Relaxed structures: amorphous SiO2/HfO2 with an oxide layer of 75% Pr and 25% Ta

Each slab has the added oxide between SiO2 below and HfO2 above. Learned potentials melted, quenched and relaxed it. DFT then relaxed only its middle, for up to 12 steps.

A slab (Hf24O110Pr6Si24Ta2), relaxed in r2SCAN:
166
Lattice="10.5 0 0 0 10.5 0 0 0 30" pbc="T T F"
O 0.84 8.941 5.464
O 9.098 7.178 5.706
O 3.725 9.862 5.727
O 5.346 7.885 5.783
O 6.382 10.398 5.918
O 1.665 0.791 6.031
O 8.989 4.465 5.968
O 8.192 1.866 6.124
O 2.261 3.598 6.195
O 4.191 5.452 6.159
O 6.791 5.821 6.184
Si 9.937 8.491 6.243
Si 2.143 9.735 6.168
O 8.937 9.77 6.332
Si 5.168 9.394 6.351
Si 8.383 5.905 6.453
Si 7.77 0.373 6.632
Si 5.375 6.476 6.582
Si 1.586 2.216 6.793
Si 9.028 3.075 6.82
O 0.037 2.566 6.999
Si 2.922 4.879 6.987
O 1.899 6.135 7.226
O 2.336 8.826 7.529
O 10.449 7.977 7.697
Si 1.474 7.513 8.006
O 5.347 9.317 7.979
O 8.534 5.994 8.078
O 7.542 0.557 8.227
O 2.355 1.893 8.179
O 5.153 6.781 8.179
O 8.458 3.424 8.318
O 3.437 4.273 8.418
Si 5.214 8.133 9.094
Si 2.932 2.97 9.233
Si 8.52 4.809 9.189
O 1.811 7.522 9.62
Si 7.5 0.312 9.832
O 6.484 7.616 9.998
O 9.89 4.88 10.054
O 7.241 4.983 10.143
O 4.131 8.717 10.132
O 5.974 0.007 10.224
O 1.761 3.756 10.15
O 3.639 2.049 10.332
O 8.447 9.593 10.318
O 1.997 10.253 10.534
O 7.868 1.583 10.796
Si 1.704 8.672 10.836
Si 0.375 3.954 10.947
O 4.883 5.648 10.939
Si 6.371 6.226 10.854
O 10.158 2.574 11.238
O 0.145 8.517 11.184
Si 4.965 9.702 11.168
Si 2.784 0.987 11.335
Si 9.303 9.234 11.663
O 4.062 0.231 11.979
Si 9.033 1.663 11.972
O 2.514 8.126 12.188
O 5.632 8.695 12.184
O 9.65 0.192 12.319
O 0.762 4.784 12.338
Pr 3.094 5.705 12.291
O 6.984 6.248 12.327
O 1.905 1.725 12.391
O 8.653 8.224 12.731
Pr 6.658 3.781 12.895
O 8.775 4.947 13.243
O 8.504 2.329 13.321
O 4.644 4.828 13.725
Si 10.329 4.866 13.762
Si 5.654 8.997 13.78
Si 2.738 8.445 13.918
Ta 8.202 6.81 13.961
O 6.702 10.146 14.054
O 4.114 9.285 14.209
O 3.141 6.889 14.335
O 6.192 7.553 14.328
O 1.462 9.258 14.441
Pr 1.215 1.168 14.548
O 10.256 6.352 14.453
O 0.131 3.598 14.682
O 6.376 2.765 14.921
O 7.042 5.414 15.003
O 3.192 1.988 15.122
Ta 5.186 5.941 15.224
O 8.494 7.885 15.516
Pr 8.485 3.273 15.892
Hf 4.79 2.365 16.032
Pr 7.753 10.141 16.036
O 9.722 0.991 16.077
O 4.785 7.311 16.443
O 4.766 4.541 16.492
O 5.545 0.606 16.621
Pr 10.274 7.371 17.011
O 9.383 5.152 17.131
O 9.287 9.459 17.836
O 1.396 9.825 17.873
O 1.263 2.477 18.048
O 6.657 2.822 17.998
Hf 10.394 0.703 18.138
O 4.162 2.369 18.09
O 9.234 2.529 18.05
O 1.273 5.772 18.07
O 6.626 5.888 18.139
O 6.698 9.38 18.149
Hf 5.445 7.654 18.271
Hf 0.035 4.13 18.419
Hf 5.161 0.473 18.608
Hf 5.205 4.304 18.568
O 4.138 9.138 18.714
O 4.181 6.28 18.936
O 9.104 7.421 19.309
Hf 2.583 2.404 19.608
Hf 7.862 2.477 19.605
Hf 8.133 9.248 19.569
Hf 2.343 9.573 19.592
O 8.955 0.646 19.67
Hf 2.417 5.867 19.696
Hf 7.882 5.922 19.701
O 9.046 4.271 19.832
O 3.629 0.715 19.916
O 3.664 4.103 19.853
O 1.117 0.733 20.083
O 6.46 0.841 20.068
O 1.605 7.723 20.099
O 6.605 7.686 20.126
O 1.204 4.166 20.152
O 6.486 4.196 20.167
O 2.429 2.451 21.788
O 7.678 2.463 21.78
O 7.681 5.949 21.78
O 2.431 5.957 21.787
O 2.427 9.454 21.788
O 7.675 9.45 21.779
O 5.151 2.456 21.975
O 10.403 2.456 21.974
O 5.154 5.954 21.973
O 10.406 5.957 21.979
O 5.15 9.456 21.975
O 10.401 9.456 21.974
Hf 1.02 0.705 22.27
Hf 6.267 0.706 22.263
Hf 1.023 4.205 22.27
Hf 6.274 4.205 22.265
Hf 1.022 7.706 22.272
Hf 6.27 7.705 22.262
Hf 3.689 2.453 23.37
Hf 8.936 2.455 23.364
Hf 3.691 5.953 23.368
Hf 8.935 5.953 23.366
Hf 3.685 9.453 23.371
Hf 8.934 9.453 23.363
O 2.394 0.704 23.742
O 7.644 0.706 23.728
O 2.4 4.207 23.74
O 7.647 4.207 23.741
O 2.397 7.706 23.744
O 7.645 7.702 23.732
O 4.837 0.705 23.795
O 10.084 0.705 23.792
O 4.841 4.204 23.793
O 10.088 4.203 23.794
O 4.839 7.703 23.791
O 10.086 7.706 23.795

A slab (Hf24O110Pr6Si24Ta2), relaxed in r2SCAN:
166
Lattice="10.5 0 0 0 10.5 0 0 0 30" pbc="T T F"
O 9.739 0.756 5.452
O 1.187 9.284 5.582
O 9.006 8.667 5.78
O 8.738 3.546 5.879
O 8.251 6.157 5.864
Si 10.173 9.781 6.038
O 2.245 6.961 6.239
O 3.973 8.956 6.181
O 6.047 0.08 6.297
Si 9.345 2.083 6.363
O 5.645 2.652 6.389
O 3.972 4.904 6.388
O 6.487 8.022 6.45
Si 2.411 8.58 6.454
Si 8.047 7.609 6.577
Si 8.325 4.835 6.801
O 3.032 2.526 6.907
Si 5.438 9.182 6.857
O 0.265 2.458 7.029
Si 4.377 3.445 7.02
Si 6.451 1.424 7.101
O 8.058 1.578 7.223
Si 2.793 5.747 7.167
O 1.712 4.614 7.639
O 6.914 4.845 7.648
Si 1.647 2.975 7.661
O 10.213 9.863 7.66
O 9.506 5.06 7.913
O 2.159 9.079 7.99
O 8.411 7.379 8.186
O 3.34 6.514 8.48
O 5.422 9.258 8.5
O 5.941 1.275 8.634
O 4.755 3.789 8.581
O 0.404 7.352 8.583
Si 0.667 8.96 8.603
Si 9.608 6.411 8.812
Si 6.05 4.673 9.029
O 1.731 2.239 9.091
Si 5.544 10.493 9.546
O 5.636 6.15 9.567
Si 4.107 6.61 9.912
O 6.945 3.862 10.078
O 0.443 9.415 10.117
O 4.081 0.142 10.248
O 9.437 6.07 10.363
O 3.745 8.052 10.541
Si 1.325 2.54 10.623
O 0.468 3.92 10.713
O 6.561 10.107 10.75
O 3.737 5.559 11.123
O 0.382 1.309 11.177
Si 3.656 9.483 11.308
Si 9.969 4.981 11.438
Si 0.679 10.21 11.494
O 2.613 2.493 11.58
Si 7.158 3.581 11.651
O 2.207 9.848 11.927
O 8.681 4.161 12.014
O 7.297 2.097 12.136
O 7.048 7.922 12.206
Si 6.364 9.35 12.204
O 5.947 4.42 12.399
Si 4.424 5.117 12.524
O 4.737 9.443 12.525
O 0.079 5.823 12.665
O 10.137 9.918 12.667
Si 2.507 2.823 13.195
Pr 9.235 1.745 13.269
O 3.408 4.166 13.312
Pr 8.999 7.93 13.427
O 7.076 10.155 13.447
O 0.933 3.116 13.533
O 4.853 6.222 13.623
O 3.143 1.72 14.173
O 8.022 5.895 14.233
Hf 0.031 4.97 14.582
Ta 6.314 5.443 14.67
O 9.289 3.458 15.017
Si 7.263 10.218 15.099
O 8.043 1.139 15.2
O 6.494 3.692 15.171
O 10.21 6.894 15.275
Hf 3.541 0.067 15.386
O 8.165 8.913 15.434
O 1.496 4.775 15.738
O 1.669 10.361 15.695
O 3.794 8.625 15.757
O 5.881 10.361 15.957
O 6.128 6.4 16.257
Ta 7.965 2.926 16.437
Pr 1.443 8.093 16.394
Pr 1.857 2.73 16.706
O 3.711 1.036 17.115
Pr 8.508 6.882 17.239
O 3.046 6.664 17.266
Hf 4.829 7.625 17.295
O 9.271 1.927 17.38
O 8.121 4.513 17.442
O 6.58 2.178 17.539
Hf 5.777 0.404 18.027
O 6.701 8.374 18.07
O 3.399 3.89 18.2
O 0.389 6.697 18.167
O 0.248 9.243 18.265
O 0.77 3.99 18.371
O 4.096 9.356 18.448
O 1.108 1.305 18.487
Hf 2.081 5.544 18.641
Hf 9.702 0.48 18.733
O 7.637 0.118 18.838
Hf 2.857 0.567 19.161
O 4.773 6.811 19.168
O 4.756 1.459 19.446
O 8.775 7.286 19.552
Pr 7.738 3.388 19.773
Hf 0.21 7.982 19.853
Hf 4.036 3.343 20.043
O 2.1 7.153 20.009
Hf 7.511 8.826 19.954
Hf 0.623 3.046 20.128
O 9.546 1.804 20.165
Hf 3.893 8.188 20.191
O 2.453 2.013 20.46
O 5.743 4.262 20.521
O 2.342 4.547 20.521
O 9.399 9.613 20.473
O 2.355 9.68 20.483
O 9.557 4.426 20.564
O 5.693 9.405 20.556
O 0.554 3.2 22.196
O 4.079 3.2 22.199
O 7.567 3.198 22.202
O 7.579 8.449 22.197
O 0.569 8.45 22.194
O 4.089 8.452 22.192
O 0.57 0.478 22.387
O 4.074 0.479 22.385
O 7.573 0.479 22.394
O 0.571 5.726 22.394
O 4.077 5.727 22.395
O 7.573 5.729 22.4
Hf 2.322 4.62 22.679
Hf 5.825 4.614 22.688
Hf 9.319 4.613 22.685
Hf 2.323 9.869 22.672
Hf 5.825 9.865 22.676
Hf 9.321 9.864 22.678
Hf 4.071 1.95 23.78
Hf 0.566 1.951 23.779
Hf 7.569 1.951 23.787
Hf 0.575 7.203 23.78
Hf 4.08 7.205 23.78
Hf 7.577 7.205 23.787
O 2.313 3.25 24.146
O 2.33 8.503 24.143
O 2.32 0.81 24.197
O 5.816 0.805 24.203
O 9.322 0.805 24.205
O 5.819 3.248 24.165
O 9.312 3.248 24.163
O 2.326 6.063 24.203
O 5.824 6.059 24.211
O 9.328 6.058 24.209
O 5.83 8.501 24.155
O 9.326 8.5 24.157

A slab (Hf24O110Pr6Si24Ta2), relaxed in r2SCAN:
166
Lattice="10.5 0 0 0 10.5 0 0 0 29" pbc="T T F"
O 8.508 2.124 5.189
O 2.84 7.321 5.239
O 8 7.351 5.2
O 0.157 7.94 5.157
O 0.565 1.267 5.343
O 5.884 2.443 5.428
O 5.411 6.386 5.404
O 2.162 9.77 5.353
O 3.276 1.653 5.56
O 7.429 4.682 5.557
O 9.048 9.944 5.555
Si 1.643 8.293 5.736
Si 9.534 1 5.822
Si 9.2 8.319 5.806
Si 7.337 3.072 5.862
Si 6.974 6.236 5.875
Si 1.981 0.748 5.969
Si 3.934 6.487 6.098
O 3.195 5.057 6.323
Si 4.66 1.943 6.378
O 4.979 0.571 7.194
O 1.437 8.235 7.333
O 9.583 1.3 7.425
O 9.196 7.953 7.409
O 7.467 2.858 7.471
O 4.41 3.12 7.468
O 7.012 6.582 7.477
O 4.149 7.168 7.54
O 1.915 0.639 7.614
Si 3.121 4.091 7.611
O 1.792 3.168 7.743
O 7.395 0.229 8.041
Si 8.22 1.629 8.229
Si 5.835 0.018 8.447
Si 8.152 7.243 8.437
O 5.4 9.034 8.377
Si 1.863 1.843 8.706
Si 4.305 8.014 8.931
Si 1.324 8.407 8.925
O 3.487 4.725 9.108
O 3.284 1.793 9.34
O 8.959 6.128 9.283
O 0.278 9.62 9.341
O 2.869 8.632 9.38
O 7.547 8.177 9.595
O 0.852 7.018 9.658
O 5.676 0.885 9.808
O 8.772 1.365 9.782
O 0.775 1.633 9.867
Si 10.178 0.463 10.076
O 5.069 7.657 10.319
Si 10.033 6.473 10.449
Si 4.324 1.484 10.469
Si 3.851 4.362 10.692
Si 6.546 8.135 10.911
O 4.671 2.941 11.029
O 10.012 5.084 11.307
O 4.97 5.343 11.311
O 3.662 0.359 11.398
O 2.49 4.378 11.505
O 9.695 7.685 11.492
O 9.893 10.413 11.591
O 6.714 9.526 11.658
O 6.932 6.935 11.968
O 7.358 4.393 12.078
Si 6.181 5.535 12.346
Pr 7.475 1.047 12.438
Si 8.953 4.32 12.398
Si 10.171 8.963 12.38
O 9.415 2.803 12.534
O 1.193 8.771 12.866
Si 3.772 0.468 13.002
Pr 1.258 4.273 13.306
O 5.255 1.002 13.36
O 2.578 1.507 13.452
O 9.41 5.136 13.74
O 9.223 9.06 13.676
O 3.639 9.556 13.809
O 5.728 5.539 13.889
O 2.221 6.506 14.102
Ta 2.116 8.378 14.581
O 7.635 0.716 14.687
Pr 8.88 7.058 14.882
O 2.657 3.651 14.998
O 1.517 10.348 15.178
Ta 2.189 1.668 15.351
Pr 4.041 5.582 15.397
Pr 5.652 10.238 15.417
Pr 9.618 0.079 15.59
O 0.483 8.013 15.686
O 0.381 2.27 15.768
O 3.599 7.988 15.82
O 7.183 8.289 15.807
O 3.948 1.498 16.023
O 5.423 6.563 17.448
O 9.019 6.68 17.362
O 1.995 1.353 17.541
O 5.863 1.255 17.566
O 9.002 1.364 17.576
O 5.532 3.817 17.57
O 2.108 6.557 17.57
O 9.203 9.228 17.565
O 2.155 3.796 17.718
O 9.026 3.87 17.664
O 5.466 9.142 17.677
Hf 0.366 7.833 17.85
Hf 7.202 7.845 17.776
O 2.04 9.11 17.763
Hf 3.881 2.506 17.893
Hf 0.298 2.627 17.904
Hf 3.745 7.862 17.968
Hf 7.355 2.562 18.073
Hf 2.072 5.219 19.147
Hf 5.515 5.225 19.116
Hf 9.04 5.291 19.091
Hf 2.047 0.004 19.172
O 7.272 6.355 19.231
Hf 5.63 10.486 19.192
Hf 9.092 10.482 19.184
O 3.865 1.116 19.304
O 0.269 6.38 19.282
O 0.299 1.161 19.36
O 3.817 6.381 19.418
O 7.338 9.105 19.498
O 7.378 1.172 19.551
O 3.873 3.838 19.602
O 0.309 3.884 19.577
O 7.271 3.868 19.613
O 0.29 9.104 19.604
O 3.82 9.13 19.635
O 2.07 5.007 21.278
O 5.567 5.014 21.276
O 9.069 5.008 21.273
O 2.071 10.255 21.277
O 5.568 10.263 21.274
O 9.065 10.259 21.275
O 2.068 2.478 21.47
O 5.567 2.486 21.468
O 9.069 2.481 21.47
O 2.068 7.728 21.471
O 5.568 7.736 21.475
O 9.068 7.731 21.465
Hf 0.319 3.595 21.76
Hf 3.817 3.599 21.759
Hf 7.318 3.599 21.757
Hf 0.319 8.845 21.757
Hf 3.816 8.848 21.762
Hf 7.319 8.849 21.758
Hf 2.067 1.009 22.862
Hf 5.567 1.013 22.858
Hf 9.066 1.01 22.86
Hf 2.067 6.259 22.863
Hf 5.567 6.262 22.863
Hf 9.067 6.261 22.857
O 0.318 4.965 23.231
O 3.819 4.966 23.234
O 7.318 4.967 23.231
O 0.316 10.215 23.228
O 3.819 10.216 23.235
O 7.318 10.217 23.233
O 0.318 2.156 23.289
O 3.817 2.158 23.286
O 7.317 2.16 23.283
O 0.315 7.407 23.286
O 3.816 7.408 23.29
O 7.321 7.409 23.285

A slab (Hf24O110Pr6Si24Ta2), relaxed in r2SCAN:
166
Lattice="10.5 0 0 0 10.5 0 0 0 30" pbc="T T F"
O 2.934 7.616 5.332
O 2.021 5.082 5.486
O 2.283 10.496 5.701
O 10.009 3.853 5.851
O 4.697 5.555 5.891
Si 3.159 6.142 6.016
O 1.854 2.555 6.106
O 7.084 4.106 6.107
Si 2.674 8.983 6.214
Si 1.091 3.98 6.284
O 6.705 0.15 6.465
Si 2.622 1.268 6.684
O 4.266 1.364 6.672
Si 8.585 3.684 6.698
O 9.384 10.019 6.661
Si 6.032 5.204 6.781
O 4.204 9.258 6.792
O 8.49 2.088 7.042
O 6.965 6.523 7.034
O 1.292 8.655 7.046
Si 5.177 0.056 7.071
Si 8.154 0.487 7.192
O 9.471 7.399 7.264
Si 10.236 8.835 7.457
O 2.877 6.383 7.604
O 1.141 4.42 7.851
O 8.774 4.814 7.878
Si 8.352 6.4 7.897
O 2.164 1.002 8.244
O 5.543 4.683 8.254
O 5.476 10.496 8.634
Si 2.068 5.465 8.667
O 8.065 0.122 8.77
O 10.206 9.215 9.038
O 4.121 2.159 9.353
O 8.174 6.856 9.432
O 3.269 4.772 9.536
Si 2.728 1.385 9.684
Si 4.885 4.876 9.774
O 1.149 6.169 9.801
Si 9.111 10.106 9.847
Si 5.001 0.867 9.868
O 9.662 1 10.42
O 3.576 0.162 10.47
O 1.598 1.975 10.618
O 5.451 3.727 10.738
O 5.245 6.208 10.652
Si 8.508 7.475 10.882
O 8.438 9.095 10.899
O 6.02 1.197 11.05
Si 0.374 1.263 11.418
Si 0.765 6.106 11.386
O 9.913 6.994 11.515
Si 5.764 2.669 11.901
O 0.417 4.623 11.944
O 7.45 6.922 11.95
O 0.76 10.275 11.955
Si 5.773 6.864 12.094
O 5.19 8.343 12.178
O 1.877 6.697 12.377
O 0.023 2.187 12.647
O 7.049 3.188 12.668
O 4.557 2.222 12.866
Pr 4.256 10.216 12.885
Si 0.31 3.656 13.255
O 8.127 0.876 13.525
O 5.78 6.104 13.519
Si 1.17 10.173 13.527
O 2.08 8.847 13.723
O 2.215 0.828 13.832
Si 1.873 7.202 13.948
O 9.428 3.934 14.08
O 1.502 3.68 14.321
Pr 8.317 6.018 14.285
Hf 7.758 2.674 14.443
O 10.37 10.04 14.498
O 0.429 6.953 14.683
Si 8.869 0.233 14.786
O 3.127 6.756 14.78
O 4.625 0.262 15.043
Pr 3.455 2.514 15.021
O 6.905 4.341 15.35
O 7.878 9.701 15.465
O 9.287 1.568 15.695
O 6.452 1.897 15.812
Pr 5.134 6.515 15.798
O 7.434 7.182 15.959
O 9.429 5.32 16.449
Pr 0.341 3.385 16.602
Ta 5.5 0.23 16.688
O 2.053 1.671 16.692
O 4.215 4.442 16.686
O 5.647 8.778 16.744
Hf 0.303 6.732 16.843
Pr 0.911 10.151 16.916
Hf 6.042 3.576 17.123
O 9.603 8.492 17.056
O 1.683 5.344 17.16
Ta 7.7 8.565 17.188
O 4.776 1.929 17.544
O 1.853 8.08 17.508
O 3.821 10.312 17.641
O 7.226 0.028 17.767
O 6.66 5.353 17.819
O 10.051 0.582 18.505
O 7.353 3.004 18.522
Hf 3.204 5.001 18.503
O 1.981 3.28 18.645
O 9.763 3.539 18.68
O 10.011 6.381 18.714
O 4.251 6.805 18.704
Hf 3.137 1.561 18.792
Hf 8.348 5.055 18.821
Hf 3.308 8.699 18.788
O 7.342 7.656 18.877
Hf 8.282 1.337 19.007
O 1.974 10.344 19.117
O 4.595 3.855 19.443
O 5.162 9.183 19.748
Hf 0.607 3.545 20.202
O 1.957 5.322 20.244
Hf 5.771 7.327 20.173
O 10.32 8.723 20.172
Hf 0.328 0.099 20.411
O 7.458 0.284 20.405
Hf 0.398 6.909 20.448
O 4.261 1.325 20.498
O 1.712 1.825 20.592
O 7.258 4.859 20.572
O 2.648 8.216 20.603
O 9.579 1.86 20.72
O 9.812 5.16 20.86
Hf 5.562 3.858 21.246
Hf 5.644 0.075 21.358
O 4.73 5.844 21.453
O 7.165 7.142 21.765
O 6.531 2.22 21.868
O 5.122 8.484 22.083
O 1.595 10.293 22.082
O 1.23 3.649 22.207
O 1.449 6.909 22.222
O 9.606 10.268 22.205
Hf 2.806 1.657 22.344
Hf 8.412 1.514 22.496
O 3.855 3.475 22.496
Hf 2.749 5.269 22.521
Hf 8.445 5.337 22.461
O 9.492 7.127 22.459
Hf 3.037 8.693 22.53
O 9.101 3.432 22.701
O 4.033 0.117 22.768
Hf 8.108 8.636 22.867
O 7.105 10.43 22.864
O 6.536 4.849 23.241
Hf 5.663 6.713 23.32
O 3.667 6.86 23.582
Hf 0.413 10.366 23.794
Hf 0.237 3.481 23.901
Hf 0.352 7.019 23.92
O 1.625 1.698 24.007
O 9.621 1.516 24.188
O 1.618 5.124 24.23
O 9.642 5.307 24.241
O 1.706 8.745 24.16
O 6.938 7.84 24.272
O 9.679 8.777 24.345

A slab (Hf24O110Pr6Si24Ta2), relaxed in r2SCAN:
166
Lattice="10.5 0 0 0 10.5 0 0 0 30" pbc="T T F"
O 0.076 7.246 5.374
O 2.615 6.814 5.549
O 7.717 6.801 5.903
O 5.443 2.107 6.04
O 3.907 4.44 5.954
O 1.752 9.341 6.015
O 6.523 4.466 6.091
Si 1.427 7.761 6.125
O 3.986 0.092 6.2
O 5.176 6.732 6.192
Si 9.23 7.217 6.303
Si 3.738 6.014 6.382
O 6.92 10.473 6.386
Si 5.208 3.607 6.517
O 9.103 8.836 6.488
Si 5.449 0.635 6.72
Si 6.545 5.991 6.659
Si 2.524 10.424 6.947
O 1.488 1.186 7.173
Si 8.323 10.082 7.156
O 9.539 5.99 7.347
O 9.348 0.839 7.358
O 10.342 3.313 7.387
O 1.266 7.563 7.742
Si 0.108 1.765 7.868
O 3.376 6.123 7.967
O 5.057 3.62 8.134
Si 10.142 4.735 8.167
O 5.37 0.556 8.339
O 6.45 5.825 8.309
O 2.964 9.984 8.466
O 7.96 9.428 8.583
Si 2.001 6.512 8.738
O 1.083 5.178 8.778
Si 5.653 4.68 9.197
Si 4.172 0.146 9.345
O 0.399 1.863 9.45
O 9.29 4.439 9.545
O 10.068 10.052 9.906
Si 8.515 9.576 10.059
O 3.711 1.524 10.161
O 4.607 5.435 10.154
O 6.563 3.927 10.28
O 2.439 6.807 10.282
O 7.584 0.255 10.698
Si 0.24 0.8 10.652
O 4.131 9.799 10.772
O 8.517 8.305 11.011
Si 9.682 4.832 11.095
O 10.16 6.367 11.091
Si 3.599 6.109 11.193
Si 3.324 0.592 11.478
O 1.645 0.706 11.48
O 9.679 1.402 11.753
Si 8.078 1.122 11.948
O 0.267 3.947 11.863
Si 6.889 3.943 11.859
Si 9.83 7.758 11.87
O 8.283 4.772 12.048
O 0.591 8.739 11.97
O 7.138 2.382 12.177
O 4.336 7.195 12.151
O 3.19 4.877 12.268
O 5.725 4.438 12.897
O 3.701 0.967 12.967
Pr 1.504 2.658 13.212
O 7.898 0.267 13.319
O 9.416 7.521 13.403
Si 4.226 4.636 13.557
Si 4.439 7.5 13.766
O 3.417 8.667 14.211
Pr 0.965 8.822 14.245
O 5.909 7.968 14.305
O 10.347 0.529 14.449
O 4.161 6.014 14.445
O 3.643 3.43 14.456
Pr 5.509 10.466 14.473
Si 8.796 0.881 14.613
Pr 9.53 5.646 14.719
O 8.276 2.421 14.816
O 0.382 3.505 14.901
O 1.009 6.676 15.093
O 7.95 0.141 15.811
O 5.523 1.937 15.949
O 8.459 7.33 16
Hf 6.62 7.62 16.325
Hf 3.674 2.785 16.546
O 5.542 9.506 16.476
O 2.016 1.658 16.615
Hf 7.433 2.177 16.689
O 2.255 4.238 16.695
Ta 0.506 3.108 16.761
O 9.679 4.591 16.874
O 5.884 5.867 16.919
O 1.22 9.132 16.914
Pr 2.202 6.583 16.989
O 9.561 1.87 17.126
Pr 9.332 9.876 17.667
O 7.223 3.555 18.134
O 7.167 8.581 18.118
Hf 2.243 10.222 18.213
O 7.23 0.918 18.336
O 3.996 1.007 18.288
O 4.396 3.571 18.251
O 3.862 8.823 18.305
O 0.379 6.492 18.461
Hf 5.604 10.004 18.484
O 0.666 3.553 18.716
O 4.035 6.132 18.652
O 0.533 0.521 18.826
Hf 9.409 5.048 18.839
Ta 5.699 5.12 18.766
O 7.556 5.982 18.837
O 9.265 8.723 19.725
O 2.004 8.953 19.851
Hf 0.27 2.088 20.05
Hf 4.16 2.315 19.964
Hf 7.438 2.333 19.983
Hf 3.87 7.625 20.019
Hf 7.514 7.674 19.999
O 9.088 3.53 20.11
Hf 0.491 7.639 20.116
O 5.707 8.824 20.143
O 5.787 3.672 20.246
O 5.652 1.065 20.423
O 2.286 1.594 20.444
O 5.69 6.313 20.439
O 9.052 1.077 20.539
O 9.308 6.317 20.561
O 2.204 6.473 20.583
O 0.452 2.302 22.172
O 3.942 2.302 22.171
O 7.448 2.297 22.169
O 0.455 7.549 22.153
O 3.938 7.55 22.154
O 7.448 7.543 22.151
O 7.45 10.27 22.348
O 0.45 5.02 22.364
O 3.95 5.021 22.365
O 7.449 5.015 22.355
O 0.453 10.274 22.355
O 3.948 10.274 22.355
Hf 5.7 0.887 22.647
Hf 9.201 0.887 22.648
Hf 2.199 6.137 22.643
Hf 5.7 6.131 22.638
Hf 9.2 6.131 22.638
Hf 2.2 0.893 22.652
Hf 0.452 8.797 23.739
Hf 3.948 8.799 23.74
Hf 7.45 8.796 23.734
Hf 7.45 3.548 23.755
Hf 0.45 3.55 23.759
Hf 3.95 3.551 23.758
O 9.2 2.25 24.127
O 2.199 2.255 24.134
O 5.7 2.252 24.125
O 2.198 7.504 24.118
O 5.698 7.503 24.105
O 9.201 7.5 24.106
O 2.2 4.699 24.177
O 5.703 4.697 24.177
O 9.196 4.695 24.176
O 2.2 9.947 24.171
O 5.702 9.943 24.166
O 9.199 9.94 24.164
